Relaxed crystal structures

FeGe15Te8Se8 (P1), relaxed in r2SCAN:
{"group": "P1", "cell": {"a": 9.244, "b": 9.162, "c": 11.464, "alpha": 116.61, "beta": 94.33, "gamma": 103.91}, "sites": [["Fe", "1a", 0.6881, 0.0447, 0.0964], ["Ge", "1a", 0.1483, 0.1728, 0.2983], ["Ge", "1a", 0.2004, 0.0599, 0.6099], ["Ge", "1a", 0.6581, 0.1826, 0.8126], ["Ge", "1a", 0.5808, 0.3109, 0.4807], ["Ge", "1a", 0.0342, 0.4335, 0.6799], ["Ge", "1a", 0.0751, 0.3099, 0.9806], ["Ge", "1a", 0.5289, 0.4246, 0.176], ["Ge", "1a", 0.4538, 0.5613, 0.8618], ["Ge", "1a", 0.9031, 0.6774, 0.0522], ["Ge", "1a", 0.9463, 0.5596, 0.356], ["Ge", "1a", 0.3836, 0.6533, 0.5327], ["Ge", "1a", 0.3307, 0.8172, 0.238], ["Ge", "1a", 0.7781, 0.9274, 0.4249], ["Ge", "1a", 0.825, 0.817, 0.7418], ["Ge", "1a", 0.2841, 0.9327, 0.9293], ["Te", "1a", 0.0138, 0.0086, -0.0054], ["Te", "1a", 0.5151, 0.0085, 0.4956], ["Te", "1a", 0.875, 0.2437, 0.3498], ["Te", "1a", 0.3871, 0.2542, 0.8712], ["Te", "1a", 0.7626, 0.5062, 0.7442], ["Te", "1a", 0.2652, 0.5083, 0.25], ["Te", "1a", 0.6394, 0.7559, 0.1173], ["Te", "1a", 0.1311, 0.7491, 0.6153], ["Se", "1a", 0.4579, 0.1312, 0.1706], ["Se", "1a", 0.9576, 0.1351, 0.6792], ["Se", "1a", 0.3208, 0.3729, 0.5415], ["Se", "1a", 0.8319, 0.3834, 0.053], ["Se", "1a", 0.2048, 0.6315, 0.9242], ["Se", "1a", 0.7041, 0.6326, 0.4239], ["Se", "1a", 0.0795, 0.881, 0.3009], ["Se", "1a", 0.6004, 0.9139, 0.8445]]}

Ge2TeSe (Cm), no spin, relaxed in r2SCAN:
{"group": "Cm", "cell": {"a": 7.688, "b": 4.063, "c": 6.988, "beta": 108.07}, "sites": [["Ge", "2a", 0, 0, 0], ["Ge", "2a", 0.4952, 0, 0.4712], ["Te", "2a", 0.1934, 0, 0.7198], ["Se", "2a", 0.6799, 0, 0.2156]]}

TiGe15Te8Se8 (P1), relaxed in r2SCAN:
{"group": "P1", "cell": {"a": 9.51, "b": 9.166, "c": 10.71, "alpha": 114.42, "beta": 90.44, "gamma": 102.99}, "sites": [["Ti", "1a", 0.7026, 0.071, 0.0888], ["Ge", "1a", 0.133, 0.1638, 0.2837], ["Ge", "1a", 0.1825, 0.0461, 0.5849], ["Ge", "1a", 0.6264, 0.1585, 0.7774], ["Ge", "1a", 0.5535, 0.2962, 0.4576], ["Ge", "1a", 0.0036, 0.4117, 0.6592], ["Ge", "1a", 0.0557, 0.2905, 0.9577], ["Ge", "1a", 0.5061, 0.4133, 0.1562], ["Ge", "1a", 0.4312, 0.5456, 0.8352], ["Ge", "1a", 0.8717, 0.657, 0.0289], ["Ge", "1a", 0.9312, 0.5454, 0.3349], ["Ge", "1a", 0.3782, 0.659, 0.5268], ["Ge", "1a", 0.3067, 0.7973, 0.21], ["Ge", "1a", 0.751, 0.9061, 0.4019], ["Ge", "1a", 0.8042, 0.7986, 0.7096], ["Ge", "1a", 0.2564, 0.9047, 0.9023], ["Te", "1a", 0, 0.0074, 0.0077], ["Te", "1a", 0.5015, 0.0073, 0.5018], ["Te", "1a", 0.8794, 0.2574, 0.375], ["Te", "1a", 0.3777, 0.26, 0.8806], ["Te", "1a", 0.7538, 0.5115, 0.7553], ["Te", "1a", 0.253, 0.5111, 0.2547], ["Te", "1a", 0.6331, 0.7709, 0.1285], ["Te", "1a", 0.129, 0.7585, 0.6291], ["Se", "1a", 0.463, 0.1504, 0.1947], ["Se", "1a", 0.9508, 0.1429, 0.6964], ["Se", "1a", 0.3241, 0.3889, 0.5663], ["Se", "1a", 0.819, 0.375, 0.072], ["Se", "1a", 0.1998, 0.6378, 0.9414], ["Se", "1a", 0.6994, 0.642, 0.4451], ["Se", "1a", 0.0781, 0.8948, 0.3217], ["Se", "1a", 0.5834, 0.9035, 0.8272]]}

AgGe15Te8Se8 (P1), relaxed in r2SCAN:
{"group": "P1", "cell": {"a": 9.64, "b": 9.138, "c": 10.62, "alpha": 114.32, "beta": 90.38, "gamma": 101.29}, "sites": [["Ag", "1a", 0.6598, 0.0321, 0.0828], ["Ge", "1a", 0.1291, 0.1627, 0.2821], ["Ge", "1a", 0.1787, 0.0455, 0.5861], ["Ge", "1a", 0.622, 0.1491, 0.7749], ["Ge", "1a", 0.5462, 0.2934, 0.4576], ["Ge", "1a", -0.0031, 0.4063, 0.6541], ["Ge", "1a", 0.0537, 0.2915, 0.9624], ["Ge", "1a", 0.4955, 0.4059, 0.1592], ["Ge", "1a", 0.4296, 0.5453, 0.8391], ["Ge", "1a", 0.8702, 0.6466, 0.0329], ["Ge", "1a", 0.9263, 0.5369, 0.3342], ["Ge", "1a", 0.3762, 0.6627, 0.5317], ["Ge", "1a", 0.3056, 0.7964, 0.2095], ["Ge", "1a", 0.7451, 0.8976, 0.4018], ["Ge", "1a", 0.797, 0.7915, 0.7086], ["Ge", "1a", 0.2518, 0.9106, 0.9077], ["Te", "1a", 0.0038, 0.0096, 0.0098], ["Te", "1a", 0.5004, 0.0059, 0.502], ["Te", "1a", 0.8753, 0.2555, 0.3796], ["Te", "1a", 0.3787, 0.2573, 0.8821], ["Te", "1a", 0.7518, 0.5082, 0.7587], ["Te", "1a", 0.25, 0.5133, 0.2568], ["Te", "1a", 0.6301, 0.75, 0.1326], ["Te", "1a", 0.13, 0.7624, 0.6337], ["Se", "1a", 0.4377, 0.149, 0.2061], ["Se", "1a", 0.9507, 0.1425, 0.6974], ["Se", "1a", 0.3249, 0.3971, 0.5756], ["Se", "1a", 0.8227, 0.3779, 0.0723], ["Se", "1a", 0.202, 0.643, 0.9457], ["Se", "1a", 0.6967, 0.6356, 0.4469], ["Se", "1a", 0.0794, 0.8966, 0.3224], ["Se", "1a", 0.5737, 0.886, 0.809]]}

CrGe15Te8Se8 (P1), relaxed in r2SCAN:
{"group": "P1", "cell": {"a": 9.37, "b": 9.552, "c": 11.131, "alpha": 117.51, "beta": 86.8, "gamma": 110.66}, "sites": [["Cr", "1a", 0.7056, 0.0588, 0.0854], ["Ge", "1a", 0.1449, 0.1684, 0.3032], ["Ge", "1a", 0.2236, 0.0489, 0.5996], ["Ge", "1a", 0.6809, 0.1793, 0.8018], ["Ge", "1a", 0.599, 0.3008, 0.4768], ["Ge", "1a", 0.0483, 0.4322, 0.6821], ["Ge", "1a", 0.0967, 0.2955, 0.966], ["Ge", "1a", 0.5568, 0.4218, 0.1603], ["Ge", "1a", 0.4752, 0.5551, 0.8581], ["Ge", "1a", 0.9269, 0.6795, 0.0448], ["Ge", "1a", 0.9798, 0.5536, 0.353], ["Ge", "1a", 0.4135, 0.6432, 0.5156], ["Ge", "1a", 0.3567, 0.8034, 0.2269], ["Ge", "1a", 0.7914, 0.9147, 0.4175], ["Ge", "1a", 0.8491, 0.8024, 0.7229], ["Ge", "1a", 0.3178, 0.9369, 0.9256], ["Te", "1a", -0.0226, 0.0083, -0.0065], ["Te", "1a", 0.4943, 0.0069, 0.4988], ["Te", "1a", 0.8636, 0.2458, 0.355], ["Te", "1a", 0.3659, 0.2518, 0.8707], ["Te", "1a", 0.7435, 0.5049, 0.7459], ["Te", "1a", 0.2483, 0.506, 0.25], ["Te", "1a", 0.6199, 0.7562, 0.1223], ["Te", "1a", 0.1183, 0.7548, 0.6234], ["Se", "1a", 0.462, 0.1326, 0.1702], ["Se", "1a", 0.9302, 0.1396, 0.6899], ["Se", "1a", 0.2949, 0.375, 0.5468], ["Se", "1a", 0.8091, 0.3913, 0.0571], ["Se", "1a", 0.1807, 0.6362, 0.9321], ["Se", "1a", 0.6745, 0.6266, 0.4237], ["Se", "1a", 0.0434, 0.8839, 0.3093], ["Se", "1a", 0.5718, 0.9098, 0.8347]]}

CuGe15Te8Se8 (P1), relaxed in r2SCAN:
{"group": "P1", "cell": {"a": 9.698, "b": 9.139, "c": 10.575, "alpha": 114.31, "beta": 90.39, "gamma": 100.43}, "sites": [["Cu", "1a", 0.5877, -0.0299, 0.0554], ["Ge", "1a", 0.1233, 0.1545, 0.278], ["Ge", "1a", 0.1755, 0.0378, 0.5816], ["Ge", "1a", 0.6218, 0.1479, 0.776], ["Ge", "1a", 0.5474, 0.285, 0.4533], ["Ge", "1a", -0.0045, 0.4013, 0.6492], ["Ge", "1a", 0.0516, 0.2876, 0.9581], ["Ge", "1a", 0.4967, 0.3978, 0.1536], ["Ge", "1a", 0.4258, 0.5378, 0.8348], ["Ge", "1a", 0.8708, 0.6489, 0.0282], ["Ge", "1a", 0.9259, 0.535, 0.3318], ["Ge", "1a", 0.3725, 0.6523, 0.5268], ["Ge", "1a", 0.3028, 0.7876, 0.2063], ["Ge", "1a", 0.7451, 0.8975, 0.3987], ["Ge", "1a", 0.7992, 0.789, 0.7086], ["Ge", "1a", 0.2479, 0.9048, 0.9046], ["Te", "1a", 0.0024, 0.006, 0.0053], ["Te", "1a", 0.5017, 0.0031, 0.5017], ["Te", "1a", 0.875, 0.2526, 0.3773], ["Te", "1a", 0.3774, 0.252, 0.8791], ["Te", "1a", 0.7516, 0.5052, 0.7547], ["Te", "1a", 0.2509, 0.5047, 0.2533], ["Te", "1a", 0.6286, 0.75, 0.1289], ["Te", "1a", 0.128, 0.7557, 0.6296], ["Se", "1a", 0.4425, 0.1396, 0.1979], ["Se", "1a", 0.95, 0.1384, 0.6937], ["Se", "1a", 0.3243, 0.3885, 0.5701], ["Se", "1a", 0.8257, 0.3849, 0.069], ["Se", "1a", 0.1997, 0.6378, 0.9441], ["Se", "1a", 0.7001, 0.6372, 0.4453], ["Se", "1a", 0.0763, 0.8892, 0.3191], ["Se", "1a", 0.5761, 0.8867, 0.8125]]}

MnGe15Te8Se8 (P1), relaxed in r2SCAN:
{"group": "P1", "cell": {"a": 9.215, "b": 9.155, "c": 11.484, "alpha": 116.25, "beta": 94, "gamma": 104.68}, "sites": [["Mn", "1a", 0.6985, 0.0634, 0.0884], ["Ge", "1a", 0.1465, 0.18, 0.2997], ["Ge", "1a", 0.1954, 0.0622, 0.6088], ["Ge", "1a", 0.65, 0.1794, 0.8052], ["Ge", "1a", 0.5772, 0.3132, 0.4798], ["Ge", "1a", 0.0286, 0.4335, 0.6771], ["Ge", "1a", 0.0689, 0.3092, 0.9827], ["Ge", "1a", 0.5244, 0.4284, 0.1742], ["Ge", "1a", 0.45, 0.5626, 0.8604], ["Ge", "1a", 0.8989, 0.6795, 0.054], ["Ge", "1a", 0.944, 0.5622, 0.3575], ["Ge", "1a", 0.3838, 0.6611, 0.5359], ["Ge", "1a", 0.3249, 0.8167, 0.2339], ["Ge", "1a", 0.7741, 0.9305, 0.4245], ["Ge", "1a", 0.8208, 0.815, 0.7354], ["Ge", "1a", 0.2804, 0.9328, 0.929], ["Te", "1a", 0.0035, 0.0023, -0.0076], ["Te", "1a", 0.5071, 0.0059, 0.4913], ["Te", "1a", 0.875, 0.2484, 0.3555], ["Te", "1a", 0.3788, 0.252, 0.8676], ["Te", "1a", 0.7557, 0.5041, 0.7401], ["Te", "1a", 0.2569, 0.5058, 0.2461], ["Te", "1a", 0.6335, 0.7576, 0.114], ["Te", "1a", 0.1264, 0.7503, 0.6143], ["Se", "1a", 0.451, 0.1292, 0.166], ["Se", "1a", 0.9485, 0.1316, 0.6741], ["Se", "1a", 0.3179, 0.3755, 0.5415], ["Se", "1a", 0.8176, 0.3684, 0.0496], ["Se", "1a", 0.1989, 0.6297, 0.9225], ["Se", "1a", 0.6965, 0.6304, 0.4215], ["Se", "1a", 0.0722, 0.8791, 0.2964], ["Se", "1a", 0.5845, 0.8989, 0.8225]]}

Ge15VTe8Se8 (P1), relaxed in r2SCAN:
{"group": "P1", "cell": {"a": 9.178, "b": 9.142, "c": 11.513, "alpha": 116.24, "beta": 93.89, "gamma": 104.91}, "sites": [["V", "1a", 0.7138, 0.0682, 0.0837], ["Ge", "1a", 0.1485, 0.1822, 0.3001], ["Ge", "1a", 0.198, 0.0635, 0.6084], ["Ge", "1a", 0.6516, 0.1788, 0.8025], ["Ge", "1a", 0.5795, 0.3136, 0.4788], ["Ge", "1a", 0.0319, 0.4355, 0.6773], ["Ge", "1a", 0.0729, 0.3106, 0.9818], ["Ge", "1a", 0.5276, 0.4262, 0.1723], ["Ge", "1a", 0.4547, 0.5638, 0.8591], ["Ge", "1a", 0.902, 0.6832, 0.0556], ["Ge", "1a", 0.9467, 0.5623, 0.3567], ["Ge", "1a", 0.3854, 0.6623, 0.5359], ["Ge", "1a", 0.3282, 0.8162, 0.2327], ["Ge", "1a", 0.777, 0.9315, 0.4235], ["Ge", "1a", 0.8216, 0.8137, 0.732], ["Ge", "1a", 0.2876, 0.9338, 0.929], ["Te", "1a", 0.0016, 0.0019, -0.0102], ["Te", "1a", 0.5079, 0.0048, 0.4893], ["Te", "1a", 0.875, 0.2462, 0.3524], ["Te", "1a", 0.3801, 0.2526, 0.866], ["Te", "1a", 0.7561, 0.5032, 0.7378], ["Te", "1a", 0.2587, 0.5037, 0.2436], ["Te", "1a", 0.6364, 0.7649, 0.1115], ["Te", "1a", 0.1265, 0.75, 0.6129], ["Se", "1a", 0.4615, 0.1272, 0.1614], ["Se", "1a", 0.9493, 0.1313, 0.6719], ["Se", "1a", 0.3179, 0.3752, 0.5404], ["Se", "1a", 0.817, 0.3616, 0.046], ["Se", "1a", 0.2011, 0.6298, 0.9207], ["Se", "1a", 0.6975, 0.6283, 0.4188], ["Se", "1a", 0.0727, 0.8783, 0.2946], ["Se", "1a", 0.5834, 0.8971, 0.8185]]}

CoGe15Te8Se8 (P1), relaxed in r2SCAN:
{"group": "P1", "cell": {"a": 9.274, "b": 9.16, "c": 11.494, "alpha": 116.85, "beta": 94.82, "gamma": 103.3}, "sites": [["Co", "1a", 0.6772, 0.0407, 0.1067], ["Ge", "1a", 0.1486, 0.1728, 0.2947], ["Ge", "1a", 0.2025, 0.0605, 0.6079], ["Ge", "1a", 0.6626, 0.183, 0.8138], ["Ge", "1a", 0.5802, 0.3113, 0.4781], ["Ge", "1a", 0.0345, 0.4335, 0.6778], ["Ge", "1a", 0.079, 0.311, 0.9756], ["Ge", "1a", 0.5313, 0.4244, 0.1746], ["Ge", "1a", 0.4545, 0.5595, 0.8591], ["Ge", "1a", 0.9071, 0.6826, 0.048], ["Ge", "1a", 0.9481, 0.5603, 0.3514], ["Ge", "1a", 0.3849, 0.6533, 0.5312], ["Ge", "1a", 0.3325, 0.8183, 0.2367], ["Ge", "1a", 0.7779, 0.9254, 0.4202], ["Ge", "1a", 0.8242, 0.82, 0.7434], ["Ge", "1a", 0.2868, 0.9314, 0.9245], ["Te", "1a", 0.0227, 0.01, -0.01], ["Te", "1a", 0.5181, 0.0104, 0.493], ["Te", "1a", 0.875, 0.2435, 0.3412], ["Te", "1a", 0.3911, 0.2548, 0.8691], ["Te", "1a", 0.7642, 0.5081, 0.743], ["Te", "1a", 0.2702, 0.5107, 0.25], ["Te", "1a", 0.6407, 0.7547, 0.1159], ["Te", "1a", 0.1333, 0.7494, 0.6117], ["Se", "1a", 0.4559, 0.1301, 0.1704], ["Se", "1a", 0.9625, 0.1389, 0.6796], ["Se", "1a", 0.3221, 0.3731, 0.5388], ["Se", "1a", 0.8401, 0.3928, 0.0497], ["Se", "1a", 0.2062, 0.6312, 0.9206], ["Se", "1a", 0.7076, 0.6338, 0.4201], ["Se", "1a", 0.083, 0.8841, 0.2987], ["Se", "1a", 0.6146, 0.9291, 0.8612]]}

CrGe15Te8Se8 (P1), relaxed in r2SCANh:
{"group": "P1", "cell": {"a": 9.369, "b": 9.645, "c": 11.144, "alpha": 117.85, "beta": 86.5, "gamma": 111.25}, "sites": [["Cr", "1a", 0.7066, 0.0581, 0.0847], ["Ge", "1a", 0.144, 0.1656, 0.3011], ["Ge", "1a", 0.2224, 0.0458, 0.6002], ["Ge", "1a", 0.6837, 0.1807, 0.8031], ["Ge", "1a", 0.6004, 0.298, 0.4766], ["Ge", "1a", 0.0489, 0.4324, 0.6824], ["Ge", "1a", 0.0978, 0.2945, 0.9688], ["Ge", "1a", 0.5578, 0.4215, 0.1604], ["Ge", "1a", 0.4746, 0.5504, 0.8585], ["Ge", "1a", 0.9276, 0.6803, 0.0444], ["Ge", "1a", 0.9799, 0.5507, 0.354], ["Ge", "1a", 0.411, 0.6409, 0.5176], ["Ge", "1a", 0.3565, 0.8001, 0.2274], ["Ge", "1a", 0.7901, 0.9113, 0.4155], ["Ge", "1a", 0.8479, 0.7983, 0.7234], ["Ge", "1a", 0.3208, 0.9363, 0.9251], ["Te", "1a", -0.0194, 0.0087, -0.0083], ["Te", "1a", 0.4958, 0.0076, 0.4967], ["Te", "1a", 0.8647, 0.2451, 0.3539], ["Te", "1a", 0.3661, 0.25, 0.8688], ["Te", "1a", 0.7438, 0.5048, 0.7446], ["Te", "1a", 0.25, 0.5078, 0.2509], ["Te", "1a", 0.6208, 0.7554, 0.1212], ["Te", "1a", 0.1198, 0.755, 0.6227], ["Se", "1a", 0.4621, 0.1352, 0.1686], ["Se", "1a", 0.9335, 0.1439, 0.6875], ["Se", "1a", 0.2934, 0.376, 0.5445], ["Se", "1a", 0.8119, 0.3959, 0.0557], ["Se", "1a", 0.1833, 0.6383, 0.9299], ["Se", "1a", 0.6758, 0.6275, 0.4194], ["Se", "1a", 0.0463, 0.885, 0.3046], ["Se", "1a", 0.576, 0.9129, 0.8329]]}
